Relaxed surfaces of IrRhCo2 (R3m)

Miller indices refer to the conventional cell with roughly a = 2.6 Å, c = 25.1 Å. A slab's termination, or an adsorbate's site, needn't be the most stable one. Unless it was free, the lattice is the bulk crystal's, which may come from another functional.

A (0001) slab (4 Co, 2 Ir and 2 Rh atoms), relaxed in r2SCAN with the first 4 atoms held:
8
Lattice="2.6421 0 0 -1.3211 2.2881 0 0 0 28.7507" pbc="T T F"
Ir 0 1.525 5.941
Co 0 0 7.999
Co 0 1.525 9.896
Rh 0 0 11.98
Ir 1.321 0.763 14.271
Co 0 1.525 16.356
Co 1.321 0.763 18.258
Rh 0 1.525 20.278

A (0001) slab with O added as an adsorbate (28 Co, 14 Ir, 1 O and 14 Rh atoms, net moment 0.2 μB), relaxed in r2SCAN with the first 28 atoms held:
57
Lattice="-1.3211 6.8644 0 -6.6053 2.2881 0 0 0 28.7507" pbc="T T F"
Ir -2.642 1.525 5.941
Ir -6.605 3.814 5.941
Ir -3.963 3.814 5.941
Ir -1.321 3.814 5.941
Ir -5.284 6.102 5.941
Ir -2.642 6.102 5.941
Ir -6.605 8.39 5.941
Co 0 0 7.999
Co -3.963 2.288 7.999
Co -1.321 2.288 7.999
Co -5.284 4.576 7.999
Co -2.642 4.576 7.999
Co -6.605 6.864 7.999
Co -3.963 6.864 7.999
Co -2.642 1.525 9.896
Co -6.605 3.814 9.896
Co -3.963 3.814 9.896
Co -1.321 3.814 9.896
Co -5.284 6.102 9.896
Co -2.642 6.102 9.896
Co -6.605 8.39 9.896
Rh 0 0 11.98
Rh -3.963 2.288 11.98
Rh -1.321 2.288 11.98
Rh -5.284 4.576 11.98
Rh -2.642 4.576 11.98
Rh -6.605 6.864 11.98
Rh -3.963 6.864 11.98
Ir -1.321 0.764 14.27
Ir -5.286 3.053 14.274
Ir -2.642 3.05 14.27
Ir -6.607 5.339 14.27
Ir -3.964 5.339 14.282
Ir -1.323 5.337 14.274
Ir -5.283 7.627 14.274
Co -2.635 1.529 16.368
Co -6.613 3.819 16.368
Co -3.953 3.8 16.363
Co -1.323 3.806 16.368
Co -5.303 6.099 16.363
Co -2.637 6.118 16.363
Co -6.606 8.39 16.351
Co -5.304 3.055 18.233
Co -3.965 5.339 18.233
Co -1.317 5.321 18.233
Co -5.273 7.641 18.234
Co -1.327 0.765 18.295
Co -2.64 3.055 18.296
Co -6.606 5.335 18.295
Rh -6.607 8.39 20.222
Rh -4.027 3.839 20.253
Rh -2.634 6.036 20.253
Rh -5.233 6.143 20.253
Rh -2.685 1.513 20.432
Rh -6.575 3.785 20.431
Rh -1.314 3.856 20.432
O -1.322 2.288 21.61

A (0001) slab with O added as an adsorbate (28 Co, 14 Ir, 1 O and 14 Rh atoms, net moment 0.5 μB), relaxed in r2SCAN with the first 28 atoms held:
57
Lattice="-1.3211 6.8644 0 -6.6053 2.2881 0 0 0 28.7507" pbc="T T F"
Ir -2.642 1.525 5.941
Ir -6.605 3.814 5.941
Ir -3.963 3.814 5.941
Ir -1.321 3.814 5.941
Ir -5.284 6.102 5.941
Ir -2.642 6.102 5.941
Ir -6.605 8.39 5.941
Co 0 0 7.999
Co -3.963 2.288 7.999
Co -1.321 2.288 7.999
Co -5.284 4.576 7.999
Co -2.642 4.576 7.999
Co -6.605 6.864 7.999
Co -3.963 6.864 7.999
Co -2.642 1.525 9.896
Co -6.605 3.814 9.896
Co -3.963 3.814 9.896
Co -1.321 3.814 9.896
Co -5.284 6.102 9.896
Co -2.642 6.102 9.896
Co -6.605 8.39 9.896
Rh 0 0 11.98
Rh -3.963 2.288 11.98
Rh -1.321 2.288 11.98
Rh -5.284 4.576 11.98
Rh -2.642 4.576 11.98
Rh -6.605 6.864 11.98
Rh -3.963 6.864 11.98
Ir -1.321 0.763 14.262
Ir -5.284 3.051 14.272
Ir -2.642 3.051 14.272
Ir -6.606 5.339 14.273
Ir -3.963 5.339 14.272
Ir -1.321 5.339 14.273
Ir -5.284 7.627 14.273
Co -2.632 1.522 16.358
Co -6.614 3.806 16.358
Co -3.963 3.814 16.363
Co -1.323 3.822 16.36
Co -5.29 6.096 16.36
Co -2.644 6.113 16.358
Co -6.597 8.388 16.36
Co -1.321 0.763 18.265
Co -5.288 3.046 18.252
Co -2.636 3.05 18.252
Co -6.627 5.32 18.253
Co -3.966 5.345 18.252
Co -1.326 5.367 18.253
Co -5.258 7.618 18.253
Rh -1.327 3.871 20.25
Rh -5.331 6.068 20.25
Rh -6.552 8.366 20.25
Rh -3.963 3.814 20.252
Rh -2.693 1.569 20.389
Rh -6.542 3.836 20.389
Rh -2.654 6.036 20.389
O -1.321 0.763 21.517
